Relaxed structures from a DFT study of the reaction SiCl2(g) + H* → SiHCl2* (insertion in a surface bond) at a surface Ge atom next to Ge on H-covered Si(001)-2×1

They can include metastable forms and reference structures, such as a clean host or a free molecule. Learned potentials proposed many of the starting structures, and made any amorphous part.

A slab (Cl2Ge2H48Si111), relaxed in r2SCAN+rVV10 with the first 64 atoms held:
163
Lattice="15.3748 0 0 0 15.3748 0 0 0 25" pbc="T T F"
H 1.922 0.789 6
H 5.766 0.789 6
H 9.609 0.789 6
H 13.453 0.789 6
H 1.922 3.055 6
H 5.766 3.055 6
H 9.609 3.055 6
H 13.453 3.055 6
H 1.922 4.633 6
H 5.766 4.633 6
H 9.609 4.633 6
H 13.453 4.633 6
H 1.922 6.899 6
H 5.766 6.899 6
H 9.609 6.899 6
H 13.453 6.899 6
H 1.922 8.476 6
H 5.766 8.476 6
H 9.609 8.476 6
H 13.453 8.476 6
H 1.922 10.742 6
H 5.766 10.742 6
H 9.609 10.742 6
H 13.453 10.742 6
H 1.922 12.32 6
H 5.766 12.32 6
H 9.609 12.32 6
H 13.453 12.32 6
H 1.922 14.586 6
H 5.766 14.586 6
H 9.609 14.586 6
H 13.453 14.586 6
Si 1.922 1.922 6.968
Si 5.766 1.922 6.968
Si 9.609 1.922 6.968
Si 13.453 1.922 6.968
Si 1.922 5.766 6.968
Si 5.766 5.766 6.968
Si 9.609 5.766 6.968
Si 13.453 5.766 6.968
Si 1.922 9.609 6.968
Si 5.766 9.609 6.968
Si 9.609 9.609 6.968
Si 13.453 9.609 6.968
Si 1.922 13.453 6.968
Si 5.766 13.453 6.968
Si 9.609 13.453 6.968
Si 13.453 13.453 6.968
Si 0 1.922 8.327
Si 3.844 1.922 8.327
Si 7.687 1.922 8.327
Si 11.531 1.922 8.327
Si 0 5.766 8.327
Si 3.844 5.766 8.327
Si 7.687 5.766 8.327
Si 11.531 5.766 8.327
Si 0 9.609 8.327
Si 3.844 9.609 8.327
Si 7.687 9.609 8.327
Si 11.531 9.609 8.327
Si 0 13.453 8.327
Si 3.844 13.453 8.327
Si 7.687 13.453 8.327
Si 11.531 13.453 8.327
Si 3.878 0 9.684
Si 7.652 0 9.684
Si 11.566 0 9.681
Si 15.345 0 9.681
Si 3.877 3.843 9.684
Si 7.651 3.845 9.687
Si 11.561 3.843 9.681
Si 15.348 3.842 9.679
Si 3.878 7.687 9.689
Si 7.653 7.687 9.691
Si 11.558 7.687 9.687
Si 15.346 7.687 9.684
Si 3.877 11.531 9.684
Si 7.651 11.53 9.687
Si 11.561 11.532 9.681
Si 15.348 11.533 9.679
Si 1.923 0 10.957
Si 9.61 0 10.951
Si 1.924 3.844 10.959
Si 9.606 3.843 10.959
Si 1.924 7.687 10.964
Si 9.605 7.687 10.972
Si 1.924 11.531 10.958
Si 9.606 11.531 10.959
Si 5.765 0 11.13
Si 13.456 0 11.117
Si 5.761 3.845 11.132
Si 13.456 3.832 11.108
Si 5.767 7.687 11.141
Si 13.452 7.687 11.119
Si 5.761 11.529 11.133
Si 13.456 11.542 11.108
Si 1.924 1.921 12.272
Si 9.611 1.919 12.27
Si 1.926 5.763 12.278
Si 9.606 5.761 12.288
Si 1.926 9.612 12.278
Si 9.606 9.613 12.289
Si 1.924 13.453 12.273
Si 9.611 13.456 12.27
Si 5.763 1.922 12.533
Si 13.459 1.918 12.518
Si 13.463 5.749 12.499
Si 5.747 5.764 12.547
Si 5.747 9.611 12.547
Si 13.463 9.625 12.499
Si 5.763 13.452 12.533
Si 13.459 13.457 12.518
Si 11.45 5.721 13.744
Si 11.45 9.654 13.744
Si 0.109 1.92 13.762
Si 3.73 1.924 13.773
Si 7.802 1.914 13.765
Si 11.43 1.911 13.755
Si 7.781 5.709 13.785
Si 0.099 5.755 13.75
Si 3.72 5.769 13.798
Si 0.099 9.619 13.75
Si 3.72 9.605 13.798
Si 7.781 9.665 13.785
Si 0.109 13.455 13.762
Si 3.73 13.451 13.773
Si 7.802 13.461 13.765
Si 11.43 13.463 13.755
Ge 8.468 7.687 14.93
Si 0.715 0 14.985
Si 3.123 0 14.989
Si 8.413 0 14.987
Si 10.82 0 14.983
Si 0.706 3.842 14.983
Si 3.113 3.838 15
Si 8.428 3.809 15.009
Si 10.834 3.822 14.985
Si 0.669 7.687 14.959
Si 3.065 7.687 15.003
Ge 10.946 7.687 14.992
Si 0.706 11.533 14.983
Si 3.113 11.536 15
Si 8.428 11.565 15.009
Si 10.834 11.552 14.986
H 0.121 7.687 16.348
H 0.174 0 16.376
H 3.656 0 16.383
H 7.877 0 16.38
H 11.363 0 16.373
H 0.158 3.843 16.372
H 3.632 3.82 16.398
H 7.912 3.79 16.406
H 11.382 3.829 16.374
H 3.495 7.687 16.422
H 11.434 7.687 16.446
H 0.158 11.531 16.372
H 11.382 11.547 16.374
H 3.632 11.556 16.398
H 7.912 11.584 16.406
H 8.075 7.687 16.523
Cl 5.811 6.036 17.034
Cl 5.81 9.339 17.034
Si 6.89 7.688 17.822

A slab (Cl2Ge2H48Si111), relaxed in r2SCAN+rVV10 with the first 64 atoms held:
163
Lattice="15.3748 0 0 0 15.3748 0 0 0 25" pbc="T T F"
H 1.922 0.789 6
H 5.766 0.789 6
H 9.609 0.789 6
H 13.453 0.789 6
H 1.922 3.055 6
H 5.766 3.055 6
H 9.609 3.055 6
H 13.453 3.055 6
H 1.922 4.633 6
H 5.766 4.633 6
H 9.609 4.633 6
H 13.453 4.633 6
H 1.922 6.899 6
H 5.766 6.899 6
H 9.609 6.899 6
H 13.453 6.899 6
H 1.922 8.476 6
H 5.766 8.476 6
H 9.609 8.476 6
H 13.453 8.476 6
H 1.922 10.742 6
H 5.766 10.742 6
H 9.609 10.742 6
H 13.453 10.742 6
H 1.922 12.32 6
H 5.766 12.32 6
H 9.609 12.32 6
H 13.453 12.32 6
H 1.922 14.586 6
H 5.766 14.586 6
H 9.609 14.586 6
H 13.453 14.586 6
Si 1.922 1.922 6.968
Si 5.766 1.922 6.968
Si 9.609 1.922 6.968
Si 13.453 1.922 6.968
Si 1.922 5.766 6.968
Si 5.766 5.766 6.968
Si 9.609 5.766 6.968
Si 13.453 5.766 6.968
Si 1.922 9.609 6.968
Si 5.766 9.609 6.968
Si 9.609 9.609 6.968
Si 13.453 9.609 6.968
Si 1.922 13.453 6.968
Si 5.766 13.453 6.968
Si 9.609 13.453 6.968
Si 13.453 13.453 6.968
Si 0 1.922 8.327
Si 3.844 1.922 8.327
Si 7.687 1.922 8.327
Si 11.531 1.922 8.327
Si 0 5.766 8.327
Si 3.844 5.766 8.327
Si 7.687 5.766 8.327
Si 11.531 5.766 8.327
Si 0 9.609 8.327
Si 3.844 9.609 8.327
Si 7.687 9.609 8.327
Si 11.531 9.609 8.327
Si 0 13.453 8.327
Si 3.844 13.453 8.327
Si 7.687 13.453 8.327
Si 11.531 13.453 8.327
Si 3.874 0 9.682
Si 11.565 -0.001 9.683
Si 15.343 0 9.683
Si 3.874 3.844 9.684
Si 7.657 3.846 9.686
Si 11.565 3.845 9.687
Si 15.343 3.844 9.684
Si 3.877 7.686 9.686
Si 7.659 7.685 9.689
Si 11.563 7.686 9.689
Si 15.341 7.686 9.687
Si 3.874 11.533 9.68
Si 7.652 11.532 9.68
Si 11.565 11.531 9.683
Si 15.345 11.533 9.68
Si 7.651 15.373 9.68
Si 9.606 15.372 10.948
Si 1.921 0.001 10.958
Si 1.921 3.846 10.962
Si 9.611 3.848 10.965
Si 1.922 7.685 10.962
Si 9.612 7.679 10.973
Si 1.923 11.533 10.957
Si 9.607 11.535 10.952
Si 5.763 -0.001 11.122
Si 13.455 0 11.124
Si 5.763 3.84 11.121
Si 13.457 3.843 11.128
Si 5.768 7.685 11.128
Si 13.451 7.681 11.134
Si 5.762 11.537 11.118
Si 13.458 11.537 11.119
Si 1.92 1.922 12.274
Si 9.601 1.915 12.262
Si 1.917 5.765 12.284
Si 9.617 5.761 12.307
Si 1.924 9.611 12.271
Si 9.6 9.614 12.27
Si 1.922 13.454 12.273
Si 9.608 13.455 12.27
Si 5.762 1.918 12.523
Si 13.456 1.92 12.526
Si 5.762 5.757 12.525
Si 13.465 5.758 12.544
Si 5.758 9.619 12.516
Si 13.471 9.616 12.516
Si 5.762 13.455 12.524
Si 13.456 13.454 12.527
Si 11.415 1.91 13.744
Si 11.436 9.667 13.735
Si 0.11 1.924 13.771
Si 3.734 1.921 13.765
Si 7.792 1.914 13.758
Si 7.783 5.727 13.776
Si 11.446 5.703 13.804
Si 0.115 5.767 13.795
Si 3.736 5.763 13.768
Si 0.118 9.611 13.77
Si 3.736 9.614 13.763
Si 7.781 9.644 13.757
Si 0.111 13.455 13.768
Si 3.734 13.455 13.767
Si 7.794 13.461 13.761
Si 11.422 13.462 13.762
Ge 10.8 7.706 14.934
Si 0.718 0.002 14.988
Si 3.126 0.001 14.987
Si 8.404 0.001 14.983
Si 10.811 0.003 14.981
Si 0.725 3.838 15.002
Si 3.132 3.841 14.989
Si 8.396 3.815 15.003
Si 10.801 3.787 15.014
Si 0.732 7.697 14.998
Si 3.139 7.691 14.982
Ge 8.316 7.694 15.027
Si 0.72 11.534 14.988
Si 3.128 11.533 14.987
Si 8.4 11.548 14.988
Si 10.808 11.552 14.989
H 0.183 -0.001 16.382
H 3.664 0.001 16.379
H 7.865 0 16.375
H 11.353 0.01 16.372
H 11.338 3.696 16.393
H 0.205 3.819 16.398
H 3.676 3.839 16.379
H 7.845 3.804 16.389
H 0.224 7.727 16.398
H 3.68 7.695 16.373
H 0.183 11.531 16.381
H 3.667 11.532 16.379
H 7.863 11.541 16.381
H 11.354 11.532 16.378
H 7.815 7.713 16.475
H 11.383 7.869 16.458
Cl 13.286 5.814 17.133
Si 11.855 7.123 18
Cl 10.143 5.878 18.102

A slab (Cl2Ge2H48Si111), relaxed in r2SCAN+rVV10 with the first 64 atoms held:
163
Lattice="15.3748 0 0 0 15.3748 0 0 0 25" pbc="T T F"
H 1.922 0.789 6
H 5.766 0.789 6
H 9.609 0.789 6
H 13.453 0.789 6
H 1.922 3.055 6
H 5.766 3.055 6
H 9.609 3.055 6
H 13.453 3.055 6
H 1.922 4.633 6
H 5.766 4.633 6
H 9.609 4.633 6
H 13.453 4.633 6
H 1.922 6.899 6
H 5.766 6.899 6
H 9.609 6.899 6
H 13.453 6.899 6
H 1.922 8.476 6
H 5.766 8.476 6
H 9.609 8.476 6
H 13.453 8.476 6
H 1.922 10.742 6
H 5.766 10.742 6
H 9.609 10.742 6
H 13.453 10.742 6
H 1.922 12.32 6
H 5.766 12.32 6
H 9.609 12.32 6
H 13.453 12.32 6
H 1.922 14.586 6
H 5.766 14.586 6
H 9.609 14.586 6
H 13.453 14.586 6
Si 1.922 1.922 6.968
Si 5.766 1.922 6.968
Si 9.609 1.922 6.968
Si 13.453 1.922 6.968
Si 1.922 5.766 6.968
Si 5.766 5.766 6.968
Si 9.609 5.766 6.968
Si 13.453 5.766 6.968
Si 1.922 9.609 6.968
Si 5.766 9.609 6.968
Si 9.609 9.609 6.968
Si 13.453 9.609 6.968
Si 1.922 13.453 6.968
Si 5.766 13.453 6.968
Si 9.609 13.453 6.968
Si 13.453 13.453 6.968
Si 0 1.922 8.327
Si 3.844 1.922 8.327
Si 7.687 1.922 8.327
Si 11.531 1.922 8.327
Si 0 5.766 8.327
Si 3.844 5.766 8.327
Si 7.687 5.766 8.327
Si 11.531 5.766 8.327
Si 0 9.609 8.327
Si 3.844 9.609 8.327
Si 7.687 9.609 8.327
Si 11.531 9.609 8.327
Si 0 13.453 8.327
Si 3.844 13.453 8.327
Si 7.687 13.453 8.327
Si 11.531 13.453 8.327
Si 3.877 0 9.684
Si 7.652 0 9.684
Si 11.563 0 9.682
Si 15.343 0 9.682
Si 3.878 3.844 9.685
Si 7.653 3.844 9.686
Si 11.562 3.842 9.681
Si 15.345 3.842 9.679
Si 3.879 7.687 9.689
Si 7.655 7.687 9.69
Si 11.56 7.687 9.686
Si 15.343 7.687 9.685
Si 3.878 11.531 9.684
Si 7.653 11.531 9.686
Si 11.562 11.532 9.681
Si 15.345 11.533 9.679
Si 1.921 0 10.956
Si 9.608 0 10.955
Si 1.922 3.842 10.957
Si 9.609 3.843 10.959
Si 1.923 7.687 10.963
Si 9.608 7.687 10.97
Si 1.923 11.532 10.957
Si 9.609 11.532 10.959
Si 5.764 0 11.129
Si 13.453 0 11.119
Si 5.764 3.845 11.13
Si 13.455 3.834 11.111
Si 5.767 7.687 11.139
Si 13.451 7.687 11.123
Si 5.764 11.529 11.13
Si 13.455 11.541 11.112
Si 1.921 1.921 12.273
Si 9.609 1.92 12.272
Si 1.917 5.762 12.276
Si 9.613 5.76 12.283
Si 1.917 9.613 12.276
Si 9.613 9.615 12.283
Si 1.921 13.454 12.273
Si 9.609 13.455 12.272
Si 5.764 1.923 12.532
Si 13.453 1.918 12.52
Si 5.764 5.763 12.542
Si 13.455 5.75 12.506
Si 5.764 9.611 12.542
Si 13.455 9.624 12.506
Si 5.764 13.452 12.532
Si 13.453 13.456 12.52
Si 0.105 1.919 13.762
Si 3.73 1.922 13.769
Si 7.799 1.917 13.768
Si 11.424 1.914 13.76
Si 3.728 5.748 13.778
Si 7.798 5.726 13.776
Si 11.442 5.728 13.754
Si 0.096 5.754 13.756
Si 0.096 9.62 13.756
Si 3.728 9.627 13.778
Si 7.798 9.648 13.776
Si 11.442 9.646 13.755
Si 0.105 13.456 13.762
Si 3.73 13.453 13.769
Si 7.799 13.458 13.768
Si 11.424 13.461 13.76
Si 3.086 7.687 14.944
Si 0.713 0 14.985
Si 3.122 0 14.988
Si 8.408 0 14.988
Si 10.816 0 14.985
Si 0.703 3.839 14.986
Si 3.11 3.833 15.002
Si 8.417 3.821 15.005
Si 10.825 3.825 14.99
Si 0.664 7.687 14.967
Ge 8.425 7.687 14.992
Ge 10.926 7.687 15.013
Si 0.704 11.535 14.986
Si 3.11 11.542 15.002
Si 10.825 11.55 14.99
Si 8.418 11.553 15.005
Si 5.672 7.688 16.127
H 0.174 0 16.377
H 3.656 0 16.382
H 7.873 0 16.381
H 11.357 0 16.376
H 0.158 3.84 16.375
H 3.635 3.821 16.396
H 7.888 3.815 16.398
H 11.373 3.828 16.378
H 0.145 7.687 16.367
H 3.485 7.687 16.406
H 11.474 7.687 16.447
H 0.159 11.534 16.376
H 11.373 11.548 16.379
H 3.635 11.554 16.396
H 7.888 11.558 16.398
H 7.944 7.687 16.471
Cl 5.675 6.041 17.437
Cl 5.676 9.333 17.439
